Relaxed structures from a DFT study of the reaction O-H* + InMe3 → O-InMe2* + CH4 (first ligand exchange) on hydroxylated wurtzite ZnO(0001), with 5.6 bridging OH per nm²

They can include metastable forms and reference structures, such as a clean host or a free molecule. Learned potentials proposed many of the starting structures, and made any amorphous part.

A slab (C2H17InO54Zn48), relaxed in r2SCAN+rVV10 with the first 54 atoms held:
122
Lattice="11.174 0 0 -5.587 9.677 0 0 0 27.5" pbc="T T F"
H 0.863 1.576 6
H 6.45 1.576 6
H 0.863 4.802 6
H 6.45 4.802 6
H 0.863 8.027 6
H 6.45 8.027 6
O 0.86 1.577 6.964
O 6.447 1.577 6.964
O 3.672 3.197 6.997
O 9.259 3.197 6.997
O 0.86 4.803 6.964
O 6.447 4.803 6.964
O -1.915 6.423 6.997
O 3.672 6.423 6.997
O 0.86 8.028 6.964
O 6.447 8.029 6.964
O -1.915 9.648 6.997
O 3.672 9.648 6.997
Zn 4.475 1.585 7.592
Zn 10.062 1.585 7.592
Zn 1.898 3.19 7.626
Zn 7.486 3.19 7.626
Zn -1.112 4.81 7.592
Zn 4.475 4.81 7.592
Zn -3.688 6.416 7.626
Zn 1.898 6.416 7.626
Zn -1.112 8.036 7.592
Zn 4.475 8.036 7.592
Zn -3.688 9.642 7.626
Zn 1.898 9.642 7.626
O 4.606 1.587 9.586
O 10.193 1.587 9.586
O 1.752 3.179 9.559
O 7.339 3.179 9.559
O -0.981 4.812 9.586
O 4.606 4.812 9.586
O 1.752 6.405 9.559
O 7.339 6.405 9.559
O -0.981 8.038 9.586
O 4.606 8.038 9.586
O -3.836 9.63 9.559
O 1.752 9.63 9.559
Zn 3.638 3.2 10.166
Zn 9.225 3.2 10.166
Zn -1.949 6.425 10.166
Zn 3.638 6.425 10.166
Zn -1.949 9.651 10.166
Zn 3.638 9.651 10.166
Zn 0.864 1.565 10.272
Zn 6.451 1.565 10.272
Zn 0.864 4.791 10.272
Zn 6.451 4.79 10.272
Zn 0.864 8.016 10.272
Zn 6.451 8.016 10.272
O 3.585 3.189 12.13
O 9.167 3.204 12.134
O -2.025 6.42 12.106
O 3.563 6.423 12.145
O -1.972 9.637 12.114
O 3.624 9.675 12.13
O 0.892 1.551 12.244
O 6.476 1.596 12.219
O 6.446 4.772 12.227
O 0.909 8.034 12.235
O 6.45 8.014 12.217
O 0.89 4.798 12.251
Zn 4.569 1.578 12.691
Zn 10.148 1.618 12.719
Zn -1.047 4.825 12.682
Zn 4.543 4.81 12.704
Zn -1.024 8.009 12.666
Zn 4.544 8.035 12.699
Zn 7.395 -0.001 12.907
Zn 1.791 3.169 12.932
Zn 7.344 6.392 12.921
Zn -3.768 9.59 12.908
Zn 7.37 3.189 12.999
Zn 1.766 6.419 12.983
O 4.532 1.564 14.61
O 4.451 4.814 14.634
O -1.06 4.901 14.597
O -1.019 7.942 14.573
O 4.489 8.061 14.63
O 10.181 1.703 14.67
O 7.47 0.062 14.888
O 7.282 6.378 14.887
O -3.701 9.52 14.902
O 1.785 3.113 14.983
O 7.391 3.197 14.995
O 1.715 6.43 15.074
Zn 9.353 0.053 15.317
Zn 3.72 3.159 15.335
Zn -1.998 6.449 15.348
Zn -1.777 9.579 15.344
Zn 0.808 1.42 15.381
Zn -1.87 3.306 15.396
Zn 3.678 6.445 15.363
Zn 0.742 8.183 15.43
Zn 0.692 4.73 15.451
Zn 6.246 1.539 15.642
Zn 6.223 4.785 15.573
Zn 6.254 7.978 15.554
O -0.217 9.495 16.648
O 10.966 0.052 16.653
O 5.267 3.162 16.704
O 5.253 6.437 16.706
O -0.525 3.866 16.875
O -1.475 6.601 17.232
H -1.12 5.737 17.493
H 10.939 0.055 17.614
H -0.211 3.26 17.552
H 5.145 3.141 17.657
H 5.164 6.462 17.662
H -3.37 9.282 17.839
In -0.863 8.379 18.333
H 1.585 7.253 18.567
C -2.791 9.268 18.768
H 2.9 0.617 19.124
C 0.935 7.698 19.325
H -3.347 8.691 19.509
H 1.469 8.525 19.796
H 0.722 6.944 20.082

A slab (C2H17InO54Zn48), relaxed in r2SCAN+rVV10 with the first 54 atoms held:
122
Lattice="11.174 0 0 -5.587 9.677 0 0 0 27.5" pbc="T T F"
H 0.863 1.576 6
H 6.45 1.576 6
H 0.863 4.802 6
H 6.45 4.802 6
H 0.863 8.027 6
H 6.45 8.027 6
O 0.86 1.577 6.964
O 6.447 1.577 6.964
O 3.672 3.197 6.997
O 9.259 3.197 6.997
O 0.86 4.803 6.964
O 6.447 4.803 6.964
O -1.915 6.423 6.997
O 3.672 6.423 6.997
O 0.86 8.028 6.964
O 6.447 8.029 6.964
O -1.915 9.648 6.997
O 3.672 9.648 6.997
Zn 4.475 1.585 7.592
Zn 10.062 1.585 7.592
Zn 1.898 3.19 7.626
Zn 7.486 3.19 7.626
Zn -1.112 4.81 7.592
Zn 4.475 4.81 7.592
Zn -3.688 6.416 7.626
Zn 1.898 6.416 7.626
Zn -1.112 8.036 7.592
Zn 4.475 8.036 7.592
Zn -3.688 9.642 7.626
Zn 1.898 9.642 7.626
O 4.606 1.587 9.586
O 10.193 1.587 9.586
O 1.752 3.179 9.559
O 7.339 3.179 9.559
O -0.981 4.812 9.586
O 4.606 4.812 9.586
O 1.752 6.405 9.559
O 7.339 6.405 9.559
O -0.981 8.038 9.586
O 4.606 8.038 9.586
O -3.836 9.63 9.559
O 1.752 9.63 9.559
Zn 3.638 3.2 10.166
Zn 9.225 3.2 10.166
Zn -1.949 6.425 10.166
Zn 3.638 6.425 10.166
Zn -1.949 9.651 10.166
Zn 3.638 9.651 10.166
Zn 0.864 1.565 10.272
Zn 6.451 1.565 10.272
Zn 0.864 4.791 10.272
Zn 6.451 4.79 10.272
Zn 0.864 8.016 10.272
Zn 6.451 8.016 10.272
O 3.603 3.185 12.12
O 9.177 3.214 12.143
O -2.022 6.411 12.118
O 3.563 6.42 12.141
O -1.99 9.629 12.123
O 3.618 9.661 12.121
O 0.896 1.548 12.223
O 6.479 1.598 12.216
O 6.452 4.779 12.225
O 0.897 8.034 12.239
O 6.458 8.034 12.223
O 0.875 4.8 12.256
Zn 4.568 1.564 12.684
Zn 10.158 1.604 12.689
Zn -1.049 4.83 12.731
Zn 4.547 4.809 12.698
Zn -1.035 8.011 12.68
Zn 4.551 8.029 12.694
Zn 7.395 0 12.896
Zn 1.799 3.158 12.897
Zn 7.337 6.405 12.919
Zn 7.371 3.191 12.989
Zn 1.769 6.418 12.975
Zn -3.782 9.619 12.967
O 4.547 1.534 14.6
O 10.172 1.651 14.619
O 4.465 4.808 14.626
O -1.024 7.928 14.597
O 4.49 8.035 14.623
O -1.059 4.901 14.679
O 7.467 0.059 14.881
O 1.833 3.114 14.899
O 7.257 6.392 14.887
O 7.398 3.199 14.99
O -3.736 9.59 14.963
O 1.717 6.422 15.061
Zn 9.353 0.025 15.3
Zn 3.739 3.14 15.301
Zn -1.859 3.241 15.348
Zn 0.745 4.686 15.402
Zn 3.685 6.428 15.366
Zn -2.024 6.452 15.367
Zn 0.75 8.194 15.398
Zn -1.809 9.574 15.368
Zn 0.737 1.532 15.555
Zn 6.248 1.537 15.633
Zn 6.224 4.783 15.564
Zn 6.249 8.014 15.559
O -0.23 9.509 16.646
O 10.915 0.001 16.679
O 5.279 3.152 16.692
O -0.223 3.311 16.684
O 5.254 6.419 16.726
O -1.917 6.857 17.303
H 10.793 0.031 17.632
H 5.132 3.116 17.641
H -0.321 3.462 17.628
H 5.079 6.427 17.671
H -2.779 6.766 17.719
H 1.25 6.447 17.798
In -0.649 8.334 18.335
H 2.058 7.881 18.457
C 1.201 7.215 18.576
H 2.682 0.044 18.888
H 1.273 6.723 19.547
C -2.131 9.333 19.554
H 3.886 0.491 20.108
H -2.593 8.649 20.268
